Relaxed structures from a DFT study of P at the Σ13 (510)[001] symmetric tilt grain boundary in bcc Mo

They can include metastable forms and reference structures, such as a clean host or a free molecule. Learned potentials proposed many of the starting structures, and made any amorphous part.

A periodic cell (126 Mo and 1 P atoms), relaxed in r2SCAN with the first 18 atoms held:
127
Lattice="4.7262 8.0329 0 -4.7262 8.0329 0 0 0 26.3832" pbc="T T T"
Mo -3.151 6.823 0
Mo 0 6.823 0
Mo 3.151 6.823 0
Mo -3.151 9.971 0
Mo 0 9.97 0
Mo 3.151 9.97 0
Mo 0 3.778 1.269
Mo -1.575 11.81 1.269
Mo 1.575 11.81 1.269
Mo 0 0.577 1.606
Mo -1.575 8.61 1.606
Mo 1.575 8.61 1.606
Mo 0 0.577 24.777
Mo -1.575 8.61 24.777
Mo 1.575 8.61 24.777
Mo 0 3.778 25.114
Mo -1.575 11.81 25.114
Mo 1.575 11.81 25.114
Mo -1.575 5.631 2.177
Mo 1.575 5.631 2.178
Mo 0 13.663 2.18
Mo -3.15 10.491 2.966
Mo 0.001 10.492 2.967
Mo 3.152 10.492 2.966
Mo -3.15 7.408 3.439
Mo 0.001 7.409 3.439
Mo 3.151 7.409 3.439
Mo 0.001 4.349 4.153
Mo -1.573 12.382 4.153
Mo 1.575 12.382 4.153
Mo 0.001 1.222 4.716
Mo -1.573 9.257 4.721
Mo 1.575 9.258 4.721
Mo -1.575 6.183 5.305
Mo 1.577 6.184 5.305
Mo 0.001 14.213 5.305
Mo -1.576 3.087 5.962
Mo 1.577 3.087 5.961
Mo 0 11.121 5.969
Mo -3.149 8.034 6.569
Mo 0.001 8.036 6.569
Mo 3.15 8.034 6.569
Mo 0 4.954 7.173
Mo -1.573 12.985 7.176
Mo 1.574 12.985 7.177
Mo -0.001 1.848 7.799
Mo -1.575 9.884 7.825
Mo 1.573 9.885 7.826
Mo -1.575 6.811 8.415
Mo 1.574 6.812 8.415
Mo 0 14.846 8.411
Mo -1.581 3.69 8.974
Mo 1.58 3.69 8.972
Mo 0 11.726 8.994
Mo -3.138 8.649 9.695
Mo 3.138 8.65 9.696
Mo -0.001 8.654 9.709
Mo -3.166 5.59 10.19
Mo -0.001 5.586 10.178
Mo 3.164 5.592 10.188
Mo -0.001 2.396 10.813
Mo -1.566 10.441 10.94
Mo 1.561 10.443 10.941
Mo -1.569 7.455 11.562
Mo 1.571 7.456 11.563
Mo 0.001 15.501 11.555
Mo -1.618 4.307 11.862
Mo 1.615 4.309 11.858
Mo -0.007 12.295 11.922
P 0.002 3.023 13.192
Mo -3.159 6.112 13.192
Mo 0.001 6.104 13.193
Mo 3.162 6.111 13.192
Mo 0.001 9.248 13.191
Mo -3.091 9.254 13.191
Mo 3.093 9.254 13.19
Mo -1.612 4.307 14.526
Mo 1.62 4.307 14.524
Mo 0.007 12.295 14.462
Mo -1.568 7.456 14.821
Mo 1.573 7.456 14.82
Mo 0.002 15.502 14.829
Mo -1.561 10.442 15.442
Mo 1.566 10.441 15.444
Mo 0.002 2.395 15.571
Mo -3.164 5.591 16.195
Mo 0.001 5.586 16.206
Mo 3.167 5.59 16.194
Mo -3.137 8.649 16.688
Mo 3.139 8.648 16.688
Mo 0.001 8.653 16.675
Mo -1.579 3.69 17.412
Mo 1.581 3.689 17.411
Mo 0.001 11.725 17.39
Mo -1.574 6.812 17.969
Mo 1.576 6.813 17.969
Mo 0.001 14.847 17.974
Mo 0 1.849 18.585
Mo -1.574 9.885 18.558
Mo 1.573 9.886 18.558
Mo 0 4.954 19.21
Mo -1.574 12.985 19.206
Mo 1.573 12.985 19.206
Mo -3.148 8.034 19.814
Mo 0.001 8.036 19.814
Mo 3.15 8.034 19.814
Mo -1.575 3.087 20.422
Mo 1.578 3.087 20.423
Mo 0.002 11.121 20.416
Mo -1.575 6.183 21.079
Mo 1.577 6.183 21.079
Mo 0.001 14.213 21.079
Mo 0.001 1.22 21.667
Mo -1.574 9.256 21.662
Mo 1.575 9.257 21.662
Mo 0.001 4.349 22.23
Mo -1.574 12.382 22.23
Mo 1.575 12.382 22.23
Mo -3.149 7.409 22.945
Mo 0.001 7.41 22.945
Mo 3.151 7.41 22.945
Mo -3.149 10.492 23.418
Mo 0.001 10.492 23.416
Mo 3.152 10.492 23.418
Mo -1.575 5.631 24.206
Mo 1.576 5.631 24.206
Mo 0.001 13.664 24.204

A periodic cell (125 Mo and 1 P atoms), relaxed in r2SCAN with the first 18 atoms held:
126
Lattice="4.7262 8.0329 0 -4.7262 8.0329 0 0 0 26.3832" pbc="T T T"
Mo -3.151 6.823 0
Mo 0 6.823 0
Mo 3.151 6.823 0
Mo -3.151 9.971 0
Mo 0 9.97 0
Mo 3.151 9.97 0
Mo 0 3.778 1.269
Mo -1.575 11.81 1.269
Mo 1.575 11.81 1.269
Mo 0 0.577 1.606
Mo -1.575 8.61 1.606
Mo 1.575 8.61 1.606
Mo 0 0.577 24.777
Mo -1.575 8.61 24.777
Mo 1.575 8.61 24.777
Mo 0 3.778 25.114
Mo -1.575 11.81 25.114
Mo 1.575 11.81 25.114
Mo -1.575 5.633 2.205
Mo 1.575 5.634 2.202
Mo -0.001 13.667 2.203
Mo -3.151 10.508 2.988
Mo -0.001 10.503 2.983
Mo 3.151 10.503 2.982
Mo -3.151 7.423 3.459
Mo 0 7.421 3.465
Mo 3.151 7.421 3.465
Mo 0.001 4.364 4.185
Mo -1.578 12.397 4.185
Mo 1.575 12.396 4.181
Mo 0.001 1.246 4.754
Mo -1.577 9.279 4.755
Mo 1.575 9.276 4.751
Mo -1.575 6.204 5.347
Mo 1.574 6.201 5.341
Mo -0.002 14.238 5.345
Mo -1.577 3.109 6.006
Mo 1.573 3.119 6.03
Mo -0.002 11.142 6.005
Mo -3.153 8.064 6.608
Mo -0.004 8.062 6.614
Mo 3.15 8.062 6.613
Mo -0.002 4.978 7.224
Mo -1.578 13.011 7.223
Mo 1.574 13.005 7.212
Mo -0.002 1.882 7.886
Mo -1.58 9.915 7.886
Mo 1.572 9.911 7.88
Mo 1.573 6.842 8.45
Mo -1.587 6.85 8.455
Mo 0.008 14.884 8.455
Mo -1.574 3.715 9.042
Mo -0.007 11.747 9.04
Mo 1.572 3.716 9.111
Mo -3.154 8.703 9.776
Mo -0.015 8.694 9.759
Mo 3.159 8.697 9.758
Mo -3.156 5.61 10.204
Mo -0.007 5.616 10.234
Mo 3.15 5.62 10.229
Mo 1.568 10.437 11.003
Mo 0.031 2.472 11.058
Mo -1.615 10.504 11.055
Mo -1.584 7.474 11.592
Mo 1.574 7.495 11.578
Mo 0.005 15.509 11.592
P 1.576 4.451 11.766
Mo -1.641 4.248 11.932
Mo 0.045 12.286 11.929
Mo 0.014 6.072 13.149
Mo 3.139 6.079 13.15
Mo -3.152 6.069 13.193
Mo -3.151 9.136 13.249
Mo -0.015 9.239 13.21
Mo 3.165 9.242 13.21
Mo 1.579 4.141 14.221
Mo -1.569 4.228 14.446
Mo 0.006 12.26 14.446
Mo -1.57 7.414 14.788
Mo 1.578 7.403 14.773
Mo 0.001 15.447 14.789
Mo -1.581 10.4 15.349
Mo 0.013 2.366 15.35
Mo 1.579 10.397 15.367
Mo 0.027 5.51 16.112
Mo 3.13 5.509 16.11
Mo -3.148 5.538 16.157
Mo -3.148 8.624 16.637
Mo 0.005 8.611 16.625
Mo 3.15 8.61 16.626
Mo -1.571 3.651 17.339
Mo 1.578 3.651 17.29
Mo 0 11.684 17.339
Mo -1.571 6.777 17.914
Mo 1.577 6.767 17.902
Mo -0.001 14.809 17.914
Mo 0.003 1.819 18.502
Mo -1.574 9.852 18.501
Mo 1.577 9.852 18.504
Mo 0.004 4.918 19.151
Mo -1.576 12.951 19.15
Mo 1.577 12.951 19.165
Mo -3.149 8.005 19.773
Mo 0.002 8.005 19.767
Mo 3.152 8.005 19.767
Mo -1.573 3.063 20.377
Mo 1.577 3.063 20.365
Mo 0.003 11.095 20.378
Mo -1.572 6.162 21.037
Mo 1.578 6.16 21.036
Mo 0.001 14.194 21.037
Mo 0.003 1.206 21.63
Mo -1.574 9.24 21.63
Mo 1.577 9.239 21.63
Mo 0.002 4.331 22.198
Mo -1.575 12.364 22.197
Mo 1.577 12.364 22.201
Mo -3.149 7.401 22.92
Mo 0.001 7.4 22.918
Mo 3.152 7.4 22.917
Mo -3.15 10.486 23.398
Mo 0.001 10.485 23.401
Mo 3.153 10.484 23.4
Mo -1.575 5.626 24.178
Mo 1.577 5.625 24.178
Mo 0 13.658 24.177

A periodic cell (125 Mo and 1 P atoms), relaxed in r2SCAN with the first 18 atoms held:
126
Lattice="4.7262 8.0329 0 -4.7262 8.0329 0 0 0 26.3832" pbc="T T T"
Mo -3.151 6.823 0
Mo 0 6.823 0
Mo 3.151 6.823 0
Mo -3.151 9.971 0
Mo 0 9.97 0
Mo 3.151 9.97 0
Mo 0 3.778 1.269
Mo -1.575 11.81 1.269
Mo 1.575 11.81 1.269
Mo 0 0.577 1.606
Mo -1.575 8.61 1.606
Mo 1.575 8.61 1.606
Mo 0 0.577 24.777
Mo -1.575 8.61 24.777
Mo 1.575 8.61 24.777
Mo 0 3.778 25.114
Mo -1.575 11.81 25.114
Mo 1.575 11.81 25.114
Mo -1.582 5.629 2.206
Mo 1.568 5.628 2.206
Mo -0.007 13.662 2.203
Mo -3.162 10.492 2.984
Mo -0.011 10.492 2.984
Mo 3.141 10.492 2.984
Mo -3.162 7.408 3.465
Mo -0.011 7.408 3.463
Mo 3.139 7.408 3.466
Mo -0.019 4.346 4.187
Mo -1.596 12.377 4.181
Mo 1.557 12.377 4.18
Mo -0.019 1.222 4.748
Mo -1.595 9.255 4.753
Mo 1.556 9.254 4.753
Mo -1.599 6.18 5.348
Mo 1.549 6.178 5.349
Mo -0.025 14.212 5.344
Mo -1.603 3.082 6.008
Mo 1.544 3.082 6.012
Mo -0.03 11.113 6.005
Mo -3.181 8.029 6.616
Mo -0.032 8.028 6.611
Mo 3.118 8.029 6.616
Mo -0.035 4.949 7.244
Mo -1.612 12.975 7.219
Mo 1.541 12.973 7.213
Mo -0.04 1.847 7.873
Mo -1.617 9.878 7.881
Mo 1.536 9.876 7.88
Mo -1.61 6.806 8.474
Mo 1.533 6.804 8.475
Mo -0.04 14.836 8.467
Mo -1.624 3.677 9.045
Mo -0.049 11.712 9.041
Mo 1.53 3.68 9.061
Mo -0.044 8.647 9.763
Mo -3.195 8.655 9.759
Mo 3.11 8.654 9.759
Mo -3.212 5.565 10.22
Mo 3.09 5.563 10.236
Mo -0.064 5.57 10.291
Mo -0.067 2.388 11.016
Mo -1.659 10.434 11.015
Mo 1.518 10.427 11.01
Mo -1.586 7.448 11.629
Mo 1.523 7.443 11.631
Mo -0.032 15.481 11.582
Mo -1.661 4.276 11.932
Mo -0.082 12.255 11.932
Mo 1.45 4.286 11.972
Mo -3.193 6.076 13.185
P 0.003 6.129 13.191
Mo 3.196 6.076 13.199
Mo -3.145 9.208 13.203
Mo 3.147 9.208 13.179
Mo 0.001 9.272 13.19
Mo -1.449 4.287 14.413
Mo 1.664 4.278 14.452
Mo 0.085 12.257 14.451
Mo -1.518 7.442 14.753
Mo 1.59 7.449 14.754
Mo 0.037 15.481 14.801
Mo 0.07 2.389 15.366
Mo -1.516 10.427 15.371
Mo 1.661 10.434 15.368
Mo -3.089 5.563 16.148
Mo 0.065 5.57 16.092
Mo 3.214 5.565 16.164
Mo 0.046 8.647 16.62
Mo -3.107 8.653 16.623
Mo 3.199 8.655 16.624
Mo -1.529 3.68 17.323
Mo 1.625 3.677 17.338
Mo 0.05 11.712 17.343
Mo -1.53 6.805 17.91
Mo 1.613 6.808 17.909
Mo 0.043 14.838 17.917
Mo 0.041 1.848 18.51
Mo -1.535 9.877 18.502
Mo 1.619 9.879 18.502
Mo 0.037 4.95 19.138
Mo -1.539 12.975 19.169
Mo 1.615 12.975 19.164
Mo -3.115 8.029 19.768
Mo 0.034 8.028 19.773
Mo 3.184 8.03 19.768
Mo -1.542 3.082 20.372
Mo 1.606 3.081 20.375
Mo 0.033 11.114 20.379
Mo -1.547 6.179 21.035
Mo 1.601 6.179 21.034
Mo 0.028 14.212 21.04
Mo 0.022 1.221 21.634
Mo -1.553 9.254 21.629
Mo 1.598 9.253 21.63
Mo 0.022 4.346 22.196
Mo -1.555 12.378 22.203
Mo 1.598 12.377 22.202
Mo -3.137 7.409 22.918
Mo 0.014 7.409 22.921
Mo 3.163 7.409 22.918
Mo -3.139 10.492 23.4
Mo 0.012 10.493 23.4
Mo 3.164 10.493 23.399
Mo -1.568 5.628 24.178
Mo 1.583 5.628 24.178
Mo 0.007 13.662 24.181

A periodic cell (125 Mo and 1 P atoms), relaxed in r2SCAN with the first 18 atoms held:
126
Lattice="4.7262 8.0329 0 -4.7262 8.0329 0 0 0 26.3832" pbc="T T T"
Mo -3.151 6.823 0
Mo 0 6.823 0
Mo 3.151 6.823 0
Mo -3.151 9.971 0
Mo 0 9.97 0
Mo 3.151 9.97 0
Mo 0 3.778 1.269
Mo -1.575 11.81 1.269
Mo 1.575 11.81 1.269
Mo 0 0.577 1.606
Mo -1.575 8.61 1.606
Mo 1.575 8.61 1.606
Mo 0 0.577 24.777
Mo -1.575 8.61 24.777
Mo 1.575 8.61 24.777
Mo 0 3.778 25.114
Mo -1.575 11.81 25.114
Mo 1.575 11.81 25.114
Mo -1.577 5.634 2.185
Mo 1.574 5.633 2.188
Mo -0.002 13.666 2.187
Mo -3.153 10.497 2.97
Mo -0.003 10.498 2.975
Mo 3.148 10.499 2.975
Mo -0.002 7.415 3.447
Mo 3.148 7.416 3.446
Mo -3.153 7.415 3.451
Mo -0.005 4.358 4.165
Mo -1.578 12.391 4.166
Mo 1.571 12.389 4.162
Mo -0.005 1.234 4.732
Mo -1.578 9.267 4.732
Mo 1.572 9.267 4.735
Mo -1.581 6.193 5.321
Mo 1.571 6.195 5.322
Mo -0.005 14.226 5.322
Mo -1.583 3.103 5.987
Mo 1.569 3.101 5.971
Mo -0.005 11.135 5.987
Mo -3.158 8.049 6.587
Mo -0.006 8.048 6.581
Mo 3.143 8.048 6.58
Mo -0.007 4.968 7.194
Mo -1.584 13 7.195
Mo 1.568 13 7.187
Mo -0.011 1.871 7.833
Mo -1.582 9.904 7.833
Mo 1.566 9.906 7.855
Mo -1.584 6.825 8.432
Mo 1.566 6.839 8.441
Mo -0.009 14.858 8.432
Mo -1.58 3.707 9.025
Mo 1.565 3.703 8.986
Mo -0.014 11.739 9.023
Mo -3.163 8.669 9.698
Mo -0.014 8.682 9.716
Mo 3.142 8.683 9.714
Mo -3.164 5.592 10.199
Mo -0.013 5.615 10.209
Mo 3.138 5.616 10.208
Mo -0.016 2.431 10.931
Mo -1.597 10.463 10.932
Mo 1.558 10.452 10.998
Mo -1.576 7.489 11.576
Mo 1.568 7.487 11.593
Mo -0.013 15.518 11.57
Mo -1.594 4.272 11.925
Mo 1.554 4.329 11.863
Mo -0.026 12.3 11.921
Mo -0.008 9.249 13.123
Mo 3.141 9.246 13.11
Mo -3.151 6.121 13.174
Mo -0.01 6.099 13.189
Mo 3.165 6.1 13.188
P -3.113 9.144 13.829
Mo -1.552 4.223 14.443
Mo 1.602 4.275 14.437
Mo 0.028 12.262 14.442
Mo 1.586 7.453 14.791
Mo -0.001 15.468 14.845
Mo -1.546 7.425 14.856
Mo 0.019 2.386 15.446
Mo 1.594 10.42 15.409
Mo -1.55 10.424 15.456
Mo -3.135 5.544 16.175
Mo 0.024 5.547 16.164
Mo 3.159 5.549 16.163
Mo -3.136 8.623 16.709
Mo 0.022 8.635 16.675
Mo 3.157 8.637 16.67
Mo -1.56 3.67 17.363
Mo 1.589 3.664 17.375
Mo 0.014 11.704 17.365
Mo 1.588 6.791 17.941
Mo -1.558 6.783 17.956
Mo 0.007 14.816 17.953
Mo 1.588 9.871 18.538
Mo 0.007 1.841 18.55
Mo -1.559 9.873 18.553
Mo 0.01 4.938 19.187
Mo -1.564 12.972 19.186
Mo 1.586 12.971 19.191
Mo -3.141 8.022 19.796
Mo 0.011 8.021 19.799
Mo 3.16 8.021 19.799
Mo -1.565 3.077 20.399
Mo 1.585 3.075 20.405
Mo 0.01 11.109 20.399
Mo -1.567 6.172 21.064
Mo 1.584 6.172 21.061
Mo 0.01 14.205 21.062
Mo 0.007 1.214 21.651
Mo -1.568 9.247 21.652
Mo 1.583 9.247 21.651
Mo 0.007 4.341 22.219
Mo -1.568 12.373 22.218
Mo 1.583 12.373 22.22
Mo -3.146 7.405 22.936
Mo 0.005 7.404 22.937
Mo 3.155 7.405 22.937
Mo -3.146 10.489 23.412
Mo 0.005 10.488 23.41
Mo 3.155 10.489 23.41
Mo -1.573 5.629 24.197
Mo 1.578 5.629 24.195
Mo 0.002 13.661 24.195

A slab (126 Mo and 1 P atoms), relaxed in r2SCAN with the first 18 atoms held:
127
Lattice="4.7262 8.0329 0 -4.7262 8.0329 0 0 0 38.15" pbc="T T F"
Mo -0.001 0.581 16.855
Mo -1.576 8.614 16.855
Mo 1.574 8.614 16.855
Mo -0.001 3.778 17.191
Mo -1.576 11.811 17.191
Mo 1.574 11.811 17.191
Mo -3.152 6.834 18.464
Mo -0.001 6.834 18.464
Mo 3.15 6.834 18.464
Mo -3.152 9.975 18.459
Mo -0.001 9.975 18.459
Mo 3.15 9.975 18.459
Mo -0.001 3.777 19.731
Mo -1.576 11.81 19.731
Mo 1.574 11.81 19.731
Mo -0.001 0.579 20.065
Mo -1.576 8.612 20.065
Mo 1.574 8.612 20.065
Mo -1.577 4.219 6.505
Mo 1.574 4.218 6.505
Mo -0.001 12.251 6.505
Mo -1.577 7.394 7.107
Mo 1.574 7.396 7.108
Mo 0 15.428 7.108
Mo -0.001 2.526 7.527
Mo -1.577 10.559 7.527
Mo 1.574 10.559 7.527
Mo -3.152 5.577 8.118
Mo -0.001 5.577 8.118
Mo 3.15 5.577 8.118
Mo -3.152 8.632 8.733
Mo -0.001 8.632 8.733
Mo 3.15 8.632 8.733
Mo -1.576 3.689 9.406
Mo 1.574 3.689 9.406
Mo -0.001 11.722 9.406
Mo -1.576 6.793 10.054
Mo 1.574 6.793 10.054
Mo -0.001 14.826 10.054
Mo -0.001 1.839 10.616
Mo -1.577 9.872 10.616
Mo 1.574 9.872 10.616
Mo -0.001 4.946 11.225
Mo -1.577 12.979 11.225
Mo 1.574 12.979 11.225
Mo -3.152 8.028 11.87
Mo -0.001 8.028 11.87
Mo 3.15 8.028 11.87
Mo -1.576 3.087 12.463
Mo 1.574 3.087 12.463
Mo -0.001 11.12 12.463
Mo -1.576 6.18 13.14
Mo 1.574 6.18 13.14
Mo -0.001 14.213 13.14
Mo -0.001 1.227 13.719
Mo -1.577 9.26 13.718
Mo 1.574 9.26 13.718
Mo -0.001 4.349 14.279
Mo -1.577 12.382 14.279
Mo 1.574 12.382 14.279
Mo -3.152 7.412 15.007
Mo -0.001 7.412 15.007
Mo 3.15 7.412 15.007
Mo -3.152 10.495 15.479
Mo -0.001 10.495 15.479
Mo 3.15 10.495 15.478
Mo -1.576 5.632 16.269
Mo 1.574 5.632 16.269
Mo -0.001 13.665 16.268
Mo -1.576 5.629 20.655
Mo 1.574 5.63 20.655
Mo -0.001 13.664 20.657
Mo -3.152 10.497 21.437
Mo -0.001 10.498 21.436
Mo 3.15 10.497 21.437
Mo -3.152 7.411 21.91
Mo -0.001 7.411 21.91
Mo 3.15 7.411 21.91
Mo -0.001 4.35 22.641
Mo -1.577 12.382 22.639
Mo 1.575 12.382 22.639
Mo -0.001 1.228 23.195
Mo -1.577 9.26 23.198
Mo 1.574 9.26 23.198
Mo -1.575 6.184 23.788
Mo 1.573 6.184 23.788
Mo -0.001 14.218 23.792
Mo -1.576 3.095 24.465
Mo 1.574 3.095 24.465
Mo -0.001 11.127 24.461
Mo -3.151 8.03 25.039
Mo -0.001 8.03 25.041
Mo 3.149 8.03 25.039
Mo -0.001 4.952 25.687
Mo -1.577 12.978 25.677
Mo 1.575 12.978 25.677
Mo -0.001 1.859 26.302
Mo -1.577 9.889 26.304
Mo 1.575 9.889 26.304
Mo -1.579 6.798 26.903
Mo 1.577 6.798 26.903
Mo -0.001 14.841 26.908
Mo -1.587 3.713 27.55
Mo 1.585 3.713 27.55
Mo -0.001 11.734 27.539
Mo -0.001 8.647 28.126
Mo -3.149 8.653 28.122
Mo 3.147 8.653 28.122
Mo -3.167 5.543 28.728
Mo 3.165 5.543 28.728
Mo -0.001 5.544 28.761
Mo -0.001 2.446 29.394
Mo -1.576 10.493 29.435
Mo 1.574 10.493 29.435
Mo -1.589 7.401 30.003
Mo 1.587 7.402 30.003
Mo -0.001 15.455 30.032
Mo -1.614 4.377 30.648
Mo 1.612 4.377 30.648
Mo -0.001 12.447 30.607
Mo -0.001 9.032 31.14
Mo -3.146 9.323 31.108
Mo 3.144 9.322 31.108
Mo -3.131 6.119 31.65
Mo 3.129 6.119 31.65
Mo -0.001 6.325 31.676
P -0.001 2.995 31.96

A slab (126 Mo and 1 P atoms), relaxed in r2SCAN with the first 18 atoms held:
127
Lattice="4.7262 8.0329 0 -4.7262 8.0329 0 0 0 38.15" pbc="T T F"
Mo -0.001 0.581 16.855
Mo -1.576 8.614 16.855
Mo 1.574 8.614 16.855
Mo -0.001 3.778 17.191
Mo -1.576 11.811 17.191
Mo 1.574 11.811 17.191
Mo -3.152 6.834 18.464
Mo -0.001 6.834 18.464
Mo 3.15 6.834 18.464
Mo -3.152 9.975 18.459
Mo -0.001 9.975 18.459
Mo 3.15 9.975 18.459
Mo -0.001 3.777 19.731
Mo -1.576 11.81 19.731
Mo 1.574 11.81 19.731
Mo -0.001 0.579 20.065
Mo -1.576 8.612 20.065
Mo 1.574 8.612 20.065
Mo -1.577 4.215 6.505
Mo 1.573 4.216 6.506
Mo -0.002 12.248 6.505
Mo -1.577 7.393 7.108
Mo 1.574 7.39 7.108
Mo -0.003 15.426 7.108
Mo -0.002 2.524 7.527
Mo -1.577 10.557 7.527
Mo 1.573 10.557 7.527
Mo -3.153 5.575 8.118
Mo -0.002 5.575 8.119
Mo 3.149 5.575 8.119
Mo -3.153 8.63 8.734
Mo -0.002 8.63 8.734
Mo 3.149 8.63 8.734
Mo -1.577 3.688 9.407
Mo 1.573 3.688 9.407
Mo -0.002 11.72 9.407
Mo -1.577 6.792 10.054
Mo 1.574 6.792 10.054
Mo -0.002 14.825 10.054
Mo -0.002 1.837 10.616
Mo -1.577 9.87 10.616
Mo 1.574 9.87 10.616
Mo -0.002 4.944 11.226
Mo -1.577 12.977 11.226
Mo 1.574 12.977 11.226
Mo -3.152 8.026 11.87
Mo -0.002 8.026 11.87
Mo 3.149 8.026 11.87
Mo -1.577 3.085 12.464
Mo 1.574 3.085 12.464
Mo -0.002 11.118 12.464
Mo -1.577 6.178 13.14
Mo 1.574 6.178 13.14
Mo -0.001 14.211 13.14
Mo -0.002 1.226 13.719
Mo -1.577 9.259 13.719
Mo 1.574 9.259 13.719
Mo -0.002 4.348 14.279
Mo -1.577 12.381 14.279
Mo 1.574 12.381 14.279
Mo -3.152 7.411 15.007
Mo -0.001 7.411 15.007
Mo 3.15 7.411 15.007
Mo -3.152 10.494 15.478
Mo -0.001 10.494 15.478
Mo 3.149 10.494 15.478
Mo -1.577 5.631 16.269
Mo 1.574 5.631 16.269
Mo -0.001 13.664 16.269
Mo -1.577 5.629 20.657
Mo 1.574 5.63 20.657
Mo -0.001 13.663 20.657
Mo -3.152 10.498 21.436
Mo -0.002 10.498 21.437
Mo 3.15 10.498 21.439
Mo -3.152 7.411 21.91
Mo -0.001 7.411 21.91
Mo 3.15 7.41 21.91
Mo -0.001 4.348 22.641
Mo -1.577 12.383 22.641
Mo 1.574 12.381 22.641
Mo -0.001 1.226 23.196
Mo -1.577 9.259 23.199
Mo 1.574 9.259 23.196
Mo -1.577 6.184 23.795
Mo 1.573 6.184 23.797
Mo 0 14.217 23.797
Mo -1.577 3.097 24.466
Mo 1.574 3.095 24.461
Mo -0.002 11.128 24.461
Mo -3.152 8.029 25.038
Mo -0.001 8.028 25.038
Mo 3.149 8.027 25.034
Mo -0.001 4.949 25.682
Mo -1.577 12.977 25.682
Mo 1.573 12.982 25.682
Mo -0.003 1.854 26.295
Mo -1.577 9.881 26.302
Mo 1.575 9.887 26.295
Mo -1.577 6.793 26.916
Mo 1.577 6.8 26.921
Mo -0.005 14.833 26.921
Mo -1.577 3.705 27.544
Mo 1.573 3.702 27.537
Mo 0 11.735 27.537
Mo -3.159 8.656 28.121
Mo 0.005 8.656 28.121
Mo 3.149 8.656 28.105
Mo 3.149 5.536 28.743
Mo -3.17 5.537 28.758
Mo 0.016 5.537 28.758
Mo -0.012 2.459 29.421
Mo -1.577 10.489 29.424
Mo 1.585 10.492 29.421
Mo -1.577 7.413 29.983
Mo 1.586 7.421 30.041
Mo -0.014 15.454 30.041
Mo 1.591 4.346 30.615
Mo -1.577 4.381 30.617
Mo -0.019 12.378 30.615
Mo 3.149 9.343 31.043
Mo -3.13 9.206 31.12
Mo -0.024 9.206 31.12
Mo 3.149 6.019 31.654
Mo -3.154 6.147 31.68
Mo 0 6.147 31.68
P -1.577 7.891 32.538

A slab (125 Mo and 1 P atoms), relaxed in r2SCAN with the first 18 atoms held:
126
Lattice="4.7262 8.0329 0 -4.7262 8.0329 0 0 0 38.15" pbc="T T F"
Mo -0.001 0.581 16.855
Mo -1.576 8.614 16.855
Mo 1.574 8.614 16.855
Mo -0.001 3.778 17.191
Mo -1.576 11.811 17.191
Mo 1.574 11.811 17.191
Mo -3.152 6.834 18.464
Mo -0.001 6.834 18.464
Mo 3.15 6.834 18.464
Mo -3.152 9.975 18.459
Mo -0.001 9.975 18.459
Mo 3.15 9.975 18.459
Mo -0.001 3.777 19.731
Mo -1.576 11.81 19.731
Mo 1.574 11.81 19.731
Mo -0.001 0.579 20.065
Mo -1.576 8.612 20.065
Mo 1.574 8.612 20.065
Mo -1.582 4.204 6.505
Mo 1.569 4.204 6.505
Mo -0.007 12.237 6.505
Mo -1.581 7.382 7.107
Mo 1.569 7.38 7.107
Mo -0.007 15.414 7.107
Mo -0.006 2.513 7.527
Mo -1.582 10.546 7.527
Mo 1.569 10.546 7.527
Mo -3.157 5.564 8.118
Mo -0.006 5.564 8.118
Mo 3.145 5.564 8.118
Mo -3.157 8.619 8.733
Mo -0.006 8.619 8.733
Mo 3.145 8.619 8.733
Mo -1.581 3.677 9.406
Mo 1.57 3.677 9.406
Mo -0.006 11.71 9.407
Mo -1.581 6.782 10.054
Mo 1.57 6.782 10.054
Mo -0.005 14.815 10.054
Mo -0.005 1.828 10.616
Mo -1.581 9.861 10.615
Mo 1.57 9.861 10.615
Mo -0.005 4.936 11.225
Mo -1.58 12.969 11.225
Mo 1.57 12.969 11.225
Mo -3.155 8.018 11.87
Mo -0.005 8.018 11.869
Mo 3.146 8.018 11.87
Mo -1.58 3.078 12.463
Mo 1.571 3.078 12.463
Mo -0.004 11.111 12.463
Mo -1.579 6.172 13.14
Mo 1.572 6.172 13.14
Mo -0.004 14.205 13.14
Mo -0.003 1.22 13.718
Mo -1.579 9.253 13.718
Mo 1.572 9.253 13.718
Mo -0.003 4.343 14.279
Mo -1.579 12.376 14.279
Mo 1.572 12.376 14.279
Mo -3.153 7.408 15.007
Mo -0.002 7.407 15.007
Mo 3.148 7.408 15.007
Mo -3.153 10.491 15.478
Mo -0.002 10.491 15.479
Mo 3.148 10.491 15.478
Mo -1.577 5.63 16.269
Mo 1.573 5.63 16.269
Mo -0.002 13.663 16.268
Mo -1.577 5.63 20.658
Mo 1.573 5.63 20.658
Mo -0.002 13.664 20.653
Mo -3.153 10.498 21.438
Mo -0.002 10.498 21.437
Mo 3.149 10.498 21.438
Mo -3.153 7.41 21.913
Mo -0.002 7.409 21.908
Mo 3.148 7.41 21.913
Mo -0.003 4.35 22.644
Mo -1.579 12.381 22.638
Mo 1.573 12.381 22.638
Mo -0.003 1.226 23.191
Mo -1.578 9.258 23.198
Mo 1.573 9.258 23.198
Mo -1.578 6.181 23.799
Mo 1.572 6.181 23.799
Mo -0.003 14.215 23.789
Mo -1.579 3.092 24.461
Mo 1.572 3.092 24.461
Mo -0.003 11.129 24.461
Mo -3.153 8.024 25.037
Mo -0.004 8.024 25.032
Mo 3.146 8.024 25.037
Mo -0.004 4.95 25.704
Mo -1.582 12.978 25.681
Mo 1.574 12.978 25.681
Mo -0.004 1.857 26.293
Mo -1.582 9.883 26.3
Mo 1.573 9.883 26.3
Mo -1.576 6.794 26.924
Mo 1.567 6.795 26.924
Mo -0.004 14.828 26.913
Mo -1.58 3.703 27.533
Mo 1.571 3.703 27.533
Mo -0.005 11.728 27.536
Mo -3.158 8.647 28.097
Mo -0.005 8.633 28.106
Mo 3.149 8.647 28.097
Mo -3.153 5.537 28.752
Mo -0.005 5.541 28.795
Mo 3.144 5.537 28.752
Mo -0.005 2.427 29.428
Mo -1.571 10.482 29.415
Mo 1.561 10.482 29.415
Mo -1.598 7.461 30.043
Mo 1.588 7.461 30.043
Mo -0.005 15.448 30.047
Mo -1.63 4.346 30.566
Mo 1.62 4.346 30.566
Mo -0.005 12.381 30.608
Mo -3.176 9.234 31.054
Mo 3.166 9.234 31.054
Mo -0.005 9.366 31.051
P -0.005 6.046 31.421
Mo -3.231 6.095 31.659
Mo 3.22 6.095 31.659
